Relaxed structures: amorphous Ta50La25Nb25 oxide

A learned potential made each cell by melting and quenching, and DFT then relaxed it at 0 K.

A cell of the glass, with its volume free (La8Nb8O72Ta16), relaxed in r2SCAN+rVV10:
104
Lattice="11.3999 0 0 0 11.3999 0 0 0 11.3999" pbc="T T T"
Nb 10.94 4.861 0.132
La 6.13 3.205 0.462
La 1.726 2.386 0.553
O 10.652 3.145 0.633
O 7.728 10.472 0.738
La 9.443 1.017 0.799
Ta 6.007 6.792 0.774
Ta 3.531 9.991 0.987
O 1.34 4.711 1.46
O 7.851 6.643 1.561
O 8.078 2.786 1.706
O 10.494 5.921 1.681
O 3.326 8.231 1.683
La 0.93 7.826 1.776
O 4.961 5.69 1.89
O 10.392 10.424 2.129
O 5.83 8.083 2.27
O 0.41 1.399 2.404
O 4.509 10.79 2.396
O 1.876 10.239 2.452
O 2.993 2.878 2.636
Ta 9.06 6.146 2.948
La 8.006 9.555 2.864
O 9.828 8.052 3.022
O 8.46 0.693 3.124
O 5.926 2.641 3.102
Ta 0.391 11.128 3.086
Nb 2.042 4.571 3.211
O 2.491 6.474 3.21
Nb 4.367 7.176 3.289
Ta 7.964 2.42 3.577
O 8.557 4.419 3.75
Ta 4.322 2.617 4.088
O 3.886 8.814 4.236
O 7.943 7.177 4.309
O 3.626 0.869 4.399
O 0.771 4.095 4.351
O 3.68 4.434 4.4
O 10.488 6.169 4.377
O 6.387 10.473 4.381
Ta 4.551 10.551 4.359
O 0.446 8.5 4.652
O 9.695 2.272 4.818
O 5.321 6.659 4.782
O 0.186 11.313 5.007
Nb 9.986 7.977 5.161
O 9.01 9.563 5.206
O 7.082 1.98 5.3
La 10.233 4.489 5.863
O 2.341 6.661 5.879
Nb 10.614 1.167 5.992
O 4.692 2.766 5.966
Nb 7.152 6.664 6.081
O 6.441 4.8 6.157
O 2.44 9.792 6.249
Ta 1.454 8.179 6.327
O 9.037 6.613 6.401
O 4.801 10.774 6.357
O 6.694 8.302 6.631
La 3.982 5.256 6.685
La 7.25 10.599 6.713
O 0.3 2.426 6.779
Ta 6.504 2.95 6.865
O 10.959 8.113 6.95
O 9.402 0.53 7.212
O 8.384 3.326 7.422
Ta 3.374 10.712 7.696
O 6.88 1.355 7.936
O 11.376 4.963 7.887
O 2.586 3.819 7.999
O 4.791 7.068 8.133
O 7.309 6.013 8.173
O 5.259 3.535 8.345
O 1.583 7.779 8.258
O 1.629 11.105 8.398
O 4.097 0.909 8.458
Nb 0.649 3.422 8.624
Ta 8.612 1.934 8.868
O 6.356 9.836 8.941
O 3.681 9.432 8.962
O 10.47 2.412 9.113
Ta 3.683 2.639 9.094
O 9.409 7.473 9.171
Ta 11.302 7.795 9.187
Nb 5.156 8.234 9.436
O 1.859 1.98 9.535
O 11.246 9.547 9.731
Ta 8.031 6.314 9.782
O 8.401 0.226 9.858
O 7.941 2.803 10.302
O 0.94 4.266 10.322
Ta 1.273 10.832 10.281
O 9.428 5.143 10.468
O 6.974 7.805 10.502
Ta 6.725 10.851 10.617
O 0.247 6.896 10.802
O 3.902 3.107 10.875
O 4.573 7.2 10.901
O 5.93 1.037 10.967
O 6.707 5.33 11.039
O 0.108 0.538 11.13
O 5.057 9.781 11.23
O 2.796 0.154 11.36
O 1.817 9.309 11.377

A cell of the glass, with its volume free (La8Nb8O72Ta16), relaxed in r2SCAN+rVV10:
104
Lattice="11.5255 0 0 0 11.5255 0 0 0 11.5255" pbc="T T T"
O 8.181 0.448 0.031
O 1.829 2.653 0.008
O 10.453 10.278 0.118
Ta 10.92 5.042 0.152
O 5.395 7.304 0.199
O 3.891 9.581 0.3
O 6.452 4.104 0.476
O 1.182 5.41 0.893
Ta 6.014 8.968 0.85
O 1.942 0.067 1.058
Ta 3.981 11.322 1.109
O 7.871 8.731 1.206
O 4.003 5.309 1.301
La 0.81 9.518 1.303
O 5.899 10.97 1.252
Nb 1.964 1.957 1.782
Ta 7.875 0.575 1.951
O 10.503 4.758 2.031
O 3.805 1.499 2.157
O 1.972 7.639 2.167
Nb 2.387 5.876 2.291
O 10.064 7.439 2.359
O 9.483 1.199 2.471
O 6.741 1.81 2.635
O 5.363 8.576 2.558
La 5.215 3.439 2.677
O 3.48 10.432 2.821
O 2.429 3.595 2.911
Ta 8.955 8.961 2.883
O 0.698 1.567 3.008
O 10.55 9.952 2.997
O 7.907 10.577 3.105
O 6.152 5.546 3.245
Ta 10.622 5.996 3.455
O 0.986 5.486 3.749
O 3.551 6.329 3.924
Ta 4.473 9.423 4.093
La 10.554 0.536 4.473
O 9.302 5.357 4.496
O 8.301 8.221 4.491
Nb 1.436 3.319 4.764
Ta 5.256 5.758 4.811
O 5.494 10.834 4.759
O 4.777 3.993 4.898
O 11.193 7.428 4.881
O 11.166 3.041 4.989
O 5.572 7.994 5.113
O 8.314 0.865 5.197
O 3.068 9.158 5.255
O 2.255 1.834 5.429
La 2.001 6.998 5.677
Nb 6.85 0.139 5.903
O 10.083 9.898 5.935
O 6.866 5.948 6.015
Ta 7.219 7.817 6.105
O 1.748 4.529 6.183
O 5.421 1.365 6.31
Nb 10.538 8.275 6.468
O 7.275 9.852 6.521
La 9.207 4.459 6.568
O 4.134 6.214 6.63
O 0.069 0.553 6.754
O 7.575 2.863 6.897
O 8.917 7.234 6.944
La 3.183 0.258 7.01
O 0.844 8.612 7.044
O 11.134 5.892 7.224
O 11.242 3.169 7.794
O 7.027 0.337 7.945
Nb 6.149 2.386 7.896
O 5.333 4.095 7.906
O 6.708 8.072 8.059
O 4.856 10.214 8.067
Nb 0.773 4.831 8.154
Ta 3.832 5.235 8.188
O 2.096 6.301 8.221
Ta 11.454 1.352 8.367
Ta 6.641 10 8.531
O 2.321 10.101 8.458
O 4.306 1.675 8.608
O 2.56 3.791 8.572
O 10.525 8.355 8.596
O 8.744 4.818 8.945
Ta 0.648 9.327 8.926
O 1.709 1.39 8.999
O 11.295 10.966 9.268
O 8.503 9.978 9.406
O 9.846 1.371 9.465
La 8.652 7.266 9.471
O 7.012 2.562 9.65
O 4.404 6.3 9.627
La 3.804 8.679 9.704
O 0.241 4.742 9.944
Ta 3.16 2.355 10.026
O 6.941 5.754 10.326
O 6.121 9.477 10.339
Nb 7.894 4.013 10.422
Ta 9.48 11.229 10.406
O 4.232 3.875 10.499
O 1.362 8.625 10.493
O 3.947 0.941 11.059
O 10.091 6.58 11.248
Ta 5.223 5.403 11.305
O 9.481 3.716 11.369

A cell of the glass, with its volume free (La8Nb8O72Ta16), relaxed in r2SCAN+rVV10:
104
Lattice="11.446 0 0 0 11.446 0 0 0 11.446" pbc="T T T"
Ta 5.649 10.202 0.025
Nb 9.1 11.128 0.413
O 0.372 3.617 0.702
O 7.436 9.916 0.67
O 3.307 2.275 0.807
O 4.813 8.788 1
O 10.003 1.407 1.145
O 0.66 6.359 1.141
O 8.382 3.73 1.182
O 5.541 3.997 1.369
Ta 6.909 5.305 1.388
O 7.856 7.202 1.355
O 1.631 10.514 1.531
O 7.744 0.692 1.687
O 3.038 5.268 1.72
O 9.686 9.825 1.821
Ta 3.393 9.902 1.791
O 5.18 11.118 1.925
Nb 1.186 4.645 1.958
O 5.466 6.472 2.017
Ta 3.983 3.216 2.191
O 2.703 8.087 2.19
La 0.315 8.612 2.213
Nb 8.843 2.341 2.379
Nb 8.272 8.556 2.632
Ta 3.908 6.662 2.973
O 2.223 3.299 3.105
Ta 6.446 0.333 3.202
O 5.012 2.026 3.236
O 7.544 4.907 3.2
O 9.802 7.689 3.242
O 7.421 10.155 3.361
O 10.034 3.009 3.535
O 0.403 5.154 3.572
O 3.317 10.413 3.702
O 7.537 1.855 3.851
O 4.269 4.951 3.907
O 4.654 8.218 4.005
O 7.379 7.551 4.138
La 9.626 5.424 4.229
O 2.431 6.73 4.547
O 0.771 8.879 4.54
La 6.201 3.755 4.822
O 5.613 11.15 4.906
Nb 4.388 9.747 5.058
La 2.181 4.403 5.254
O 8.505 3.856 5.625
Ta 1.66 7.965 5.795
O 9.197 0.507 5.896
O 8.276 9.199 5.902
Ta 7.246 7.42 6.032
O 4.267 3.182 6.117
O 9.096 6.716 6.223
O 6.471 5.722 6.277
O 5.504 8.527 6.383
O 2.847 9.475 6.355
O 11.149 2.199 6.521
Ta 9.184 2.382 6.498
O 11.121 4.862 6.556
O 3.161 0.77 6.721
O 0.215 7.517 6.861
O 2.533 6.161 7.05
Ta 8.856 10.499 7.003
O 7.525 2.013 7.351
O 1.974 3.334 7.447
Ta 10.321 6.22 7.659
Ta 3.734 2.489 7.765
Ta 0.166 3.282 8.044
O 7.25 7.893 8.021
O 10.369 10.027 7.995
Ta 2.944 10.948 8.083
O 9.615 3.105 8.245
O 7.514 10.976 8.183
O 4.687 10.338 8.269
Ta 5.35 8.455 8.38
O 5.405 2.117 8.52
La 6.585 4.566 8.643
O 8.763 5.691 8.624
O 3.443 8.098 8.646
O 4.01 4.287 8.695
Nb 3.28 6.117 8.729
O 5.229 6.527 8.886
O 1.382 10.336 9.035
O 11.37 5.033 9.064
O 3 1.076 9.164
Ta 7.044 1.219 9.194
O 10.631 7.538 9.202
O 0.351 2.277 9.59
Nb 11.103 9.619 9.78
O 7.492 2.892 9.95
O 2.058 6.031 10.14
O 6.072 8.937 10.073
O 8.635 0.697 10.326
La 8.184 7.443 10.294
O 5.918 0.362 10.443
O 9.309 9.539 10.477
La 9.727 3.351 10.694
Nb 0.197 6.459 10.684
O 7.038 5.471 10.938
O 11.076 11.063 11.017
O 0.447 8.38 11.082
La 1.718 0.884 11.227
O 9.997 5.804 11.178
O 3.652 10.728 11.429

A cell of the glass, with its volume free (La8Nb8O72Ta16), relaxed in r2SCAN+rVV10:
104
Lattice="11.5155 0 0 0 11.5155 0 0 0 11.5155" pbc="T T T"
Ta 3.195 0.945 0.002
Nb 5.832 3.135 0.011
O 10.897 6.128 0.421
O 2.482 10.446 0.392
Ta 9.733 10.5 0.414
O 10.082 3.534 0.749
O 0.134 10.261 0.718
Ta 0.329 4.335 0.802
O 1.942 5.58 0.789
O 9.423 0.7 0.945
O 7.239 3.935 1.222
O 2.8 8.012 1.44
Ta 8.655 2.498 1.573
O 4.714 3.174 1.558
O 8.342 6.605 1.624
Ta 10.074 7.47 1.587
O 1.075 2.879 1.819
O 2.96 0.962 1.854
Ta 1.647 9.627 1.901
O 9.604 9.392 2.1
O 0.409 8.107 2.181
O 7.404 1.526 2.713
Ta 7.463 5.343 2.713
O 0.088 4.89 2.8
O 5.569 5.484 2.779
O 10.177 1.969 2.96
La 2.125 6.348 3.009
O 3.36 10.138 2.983
O 1.004 10.926 3.143
O 8.695 3.932 3.163
Ta 4.674 3.564 3.446
Nb 0.022 3.004 3.453
O 9.878 7.332 3.544
Ta 2.522 0.557 3.69
O 8.749 10.792 3.901
O 3.765 2.025 4.006
O 5.695 11.24 4.04
O 3.498 4.822 4.211
Nb 9.725 9.089 4.221
Ta 7.485 0.512 4.306
O 1.14 1.749 4.474
O 6.171 3.548 4.5
O 7.576 5.962 4.5
Nb 4.56 9.815 4.514
O 6.031 8.609 4.608
O 3.32 8.011 4.709
O 11.253 9.285 5.142
O 8.54 1.778 5.24
La 5.355 6.305 5.248
O 1.152 6.428 5.161
O 3.135 11.178 5.25
O 11.171 3.809 5.277
O 8.586 8.791 5.692
La 8.33 4.08 5.798
O 7.324 11.312 6.237
Nb 0.103 5.344 6.384
Ta 2.281 7.665 6.354
O 5.025 9.883 6.461
Nb 6.895 9.231 6.589
O 10.176 0.029 6.855
La 0.319 1.766 6.944
O 4.497 1.876 6.91
O 9.946 5.653 6.97
O 6.045 4.805 7.08
O 3.649 6.74 7.123
O 2.118 9.343 7.056
Nb 8.623 1.055 7.248
O 7.224 2.508 7.249
O 6.354 7.595 7.172
O 9.807 2.551 7.442
O 0.672 7.122 7.456
La 11.092 9.503 7.538
La 3.564 11.35 7.709
Ta 5.51 3.064 7.814
O 0.919 4.435 7.795
O 7.86 9.596 8.221
O 2.069 2.185 8.373
O 0.919 11.173 8.49
O 3.991 4.171 8.581
O 9.843 7.916 8.867
O 8.134 0.757 9.036
La 5.184 6.346 8.994
O 5.614 11.032 9.088
Ta 2.326 3.722 9.369
La 11.31 6.244 9.486
O 5.862 2.278 9.571
O 2.3 5.842 9.754
Nb 8.374 8.636 9.798
O 3.033 11.365 9.924
O 7.223 7.322 9.956
O 10.513 10.557 10.126
Ta 6.692 0.375 10.235
O 0.628 3.998 10.45
O 1.238 8.382 10.391
Ta 1.04 10.842 10.406
O 4.173 7.716 10.541
O 5.67 4.697 10.685
O 3.218 2.784 10.823
O 7.85 10.38 10.98
O 1.123 1.023 11.08
Ta 2.537 7.229 11.138
O 9.537 8.405 11.442
O 5.138 0.869 11.499
O 7.491 1.963 11.481

A cell of the glass, with its volume free (La8Nb8O72Ta16), relaxed in r2SCAN+rVV10:
104
Lattice="11.4927 0 0 0 11.4927 0 0 0 11.4927" pbc="T T T"
Ta 11.145 3.812 0.002
O 3.946 1.277 0.093
O 7.996 6.545 0.097
O 9.008 9.01 0.149
O 8.786 3.874 0.191
O 6.531 2.832 0.307
O 2.593 7.81 0.836
O 4.513 9.342 0.763
O 5.653 5.695 1.242
O 6.301 11.138 1.222
Ta 7.919 10.195 1.303
O 10.342 6.784 1.393
Ta 7.669 3.373 1.778
Nb 7.166 6.609 1.782
O 11.081 3.621 1.903
O 7.154 8.504 1.922
O 3.399 4.402 2.258
Nb 3.489 8.568 2.293
O 11.008 0.637 2.442
O 8.29 5.08 2.421
O 8.758 2.194 2.681
O 11 9.178 2.687
O 8.741 10.765 2.812
O 6.154 3.577 2.993
O 4.113 10.367 3.034
Nb 4.889 5.019 3.138
O 4.245 7.124 3.129
Nb 10.874 7.283 3.116
Nb 10.654 2.454 3.346
O 1.951 8.721 3.322
O 0.614 6.006 3.397
Nb 10.599 10.752 3.629
O 6.495 6.267 3.735
O 1.077 2.329 3.904
O 9.329 7.153 4.222
O 5.672 1.106 4.54
O 0.867 10.674 4.644
O 10.231 3.612 4.745
Ta 4.674 10.882 4.706
La 1.883 4.641 4.773
O 10.589 1.005 4.868
O 4.27 4.917 4.87
La 8.169 5.127 5.103
O 0.007 7.99 5.127
O 6.23 9.787 5.058
O 9.65 9.934 5.215
Ta 1.288 1.003 5.33
Ta 1.84 8.627 5.271
O 3.063 0.225 5.452
O 3.706 9.309 5.528
O 2.5 6.938 5.556
La 5.066 7.197 5.668
O 2.469 2.569 5.925
O 7.686 2.868 5.897
Ta 9.76 8.25 6.051
Ta 6.342 1.617 6.206
O 6.726 5.918 6.628
O 7.901 8.367 6.563
O 7.725 0.374 6.816
O 9.804 6.246 6.758
O 5.32 11.404 6.83
La 9.73 1.956 6.866
O 0.547 1.108 7.036
O 1.537 9.287 7.035
Ta 6.867 9.954 6.971
O 5.144 2.752 7.164
O 2.249 4.655 7.187
Ta 3.317 2.984 7.584
O 10.575 8.779 7.679
O 5.497 8.937 7.682
O 4.271 6.452 7.848
La 3.413 10.472 7.906
O 10.926 3.81 7.986
Ta 10.412 5.518 8.442
O 0.694 6.526 8.401
O 2.852 1.427 8.481
Ta 2.72 5.948 8.637
O 7.828 10.006 8.699
O 9.868 0.494 8.793
La 6.821 6.656 8.794
Ta 0.643 8.711 8.803
O 8.598 4.661 8.949
O 7.655 2.023 9.082
O 2.568 8.106 9.082
O 3.342 4.062 9.196
O 9.252 7.094 9.304
O 1.089 10.439 9.332
Nb 8.185 0.155 9.544
La 0.648 1.187 9.546
O 6.06 4.591 9.898
O 6.097 0.079 9.998
Ta 7.579 3.583 10.16
O 3.744 10.123 10.163
O 5.436 7.698 10.394
O 10.795 5.428 10.486
O 3.215 6.148 10.501
O 11.426 8.237 10.498
O 10.502 2.328 10.663
Ta 3.73 8.154 10.747
O 1.401 3.386 11.105
Nb 9.781 7.416 11.093
Ta 4.896 11.23 11.349
O 8.537 11.464 11.338
La 4.006 3.809 11.428

A cell of the glass, with its volume free (La8Nb8O72Ta16), relaxed in r2SCAN+rVV10:
104
Lattice="11.3423 0 0 0 11.3423 0 0 0 11.3423" pbc="T T T"
O 3.311 2.048 0.084
O 5.917 2.757 0.327
O 8.423 4.228 0.322
O 2.448 8.335 0.306
O 4.385 5.125 0.387
O 7.185 9.762 0.495
O 10.016 10.712 0.598
La 0.183 9.006 0.669
O 9.167 7.4 0.81
Ta 8.327 11.152 1.093
Ta 5.795 6.141 1.306
Nb 2.679 6.5 1.251
O 4.432 7.533 1.256
O 8.45 1.81 1.362
O 2.158 4.475 1.515
O 10.67 3.917 1.691
La 5.205 9.585 1.963
La 4.384 3.198 2.091
O 6.453 0.321 2.179
O 1.362 7.055 2.253
O 2.027 1.979 2.404
O 6.368 4.689 2.351
O 6.812 7.525 2.414
O 10.352 8.682 2.564
Nb 0.938 3.565 2.725
Ta 8.711 7.566 2.702
O 3.975 5.867 2.921
O 3.359 10.609 3.05
O 8.721 10.714 3.029
La 8.419 3.639 3.069
O 0.613 10.781 3.118
O 9.071 5.909 3.253
Ta 2.172 0.512 3.651
O 11.194 2.204 3.736
O 6.333 2.313 3.771
Ta 7.148 0.389 3.942
O 3.782 1.611 4.133
O 6.474 9.812 4.072
Ta 10.514 9.964 4.085
O 1.273 4.447 4.241
O 8.592 1.476 4.514
O 8.904 8.432 4.535
O 4.414 8.152 4.711
O 4.428 4.09 4.783
Nb 4.109 6.181 4.839
Nb 5.07 2.425 5.239
O 0.021 8.767 5.151
O 9.368 3.63 5.269
O 10.373 0.024 5.384
Ta 10.363 1.97 5.428
O 5.923 0.352 5.47
O 1.715 0.789 5.521
O 10.903 5.991 5.497
Ta 5.238 9.671 5.572
O 2.542 5.999 5.788
O 5.497 6.073 6.035
Nb 9.836 7.524 6.01
O 3.62 10.484 6.09
O 0.499 3.152 6.295
Ta 0.899 4.975 6.333
O 6.466 2.989 6.602
O 8.41 6.567 6.649
O 4.166 1.777 6.939
O 5.977 9.023 7.113
Ta 2.547 0.277 7.202
O 9.629 9.119 7.172
O 9.71 1.912 7.379
La 8.728 4.211 7.394
O 0.043 7.478 7.482
O 1.001 10.552 7.557
O 10.894 5.084 7.942
O 7.607 0.146 7.992
La 6.142 6.76 8.103
Ta 5.589 2.479 8.25
O 1.894 5.368 8.165
Ta 11.096 9.318 8.307
O 3.448 10.474 8.642
Nb 9.005 0.901 8.831
O 2.385 1.487 8.782
O 4.883 4.077 8.756
O 7.37 2.675 9.072
O 8.019 5.615 9.131
Ta 0.52 6.392 9.112
O 1.504 8.341 9.12
O 10.181 10.827 9.16
O 5.066 1.066 9.433
O 7.756 8.255 9.355
O 4.567 8.009 9.487
La 6.323 10.169 9.525
O 10.475 8.046 9.837
Ta 3.1 9.017 10
O 9.63 2.499 10.107
La 2.894 4.082 10.104
Ta 3.221 0.592 10.299
Ta 8.627 6.952 10.339
O 10.408 5.651 10.361
O 7.865 0.605 10.571
O 0.752 3.334 10.632
O 1.694 6.107 10.705
O 1.827 10.704 10.717
O 4.356 10.363 11.023
Nb 7.601 2.64 11.117
Nb 10.469 3.873 11.104
O 6.875 6.538 11.194
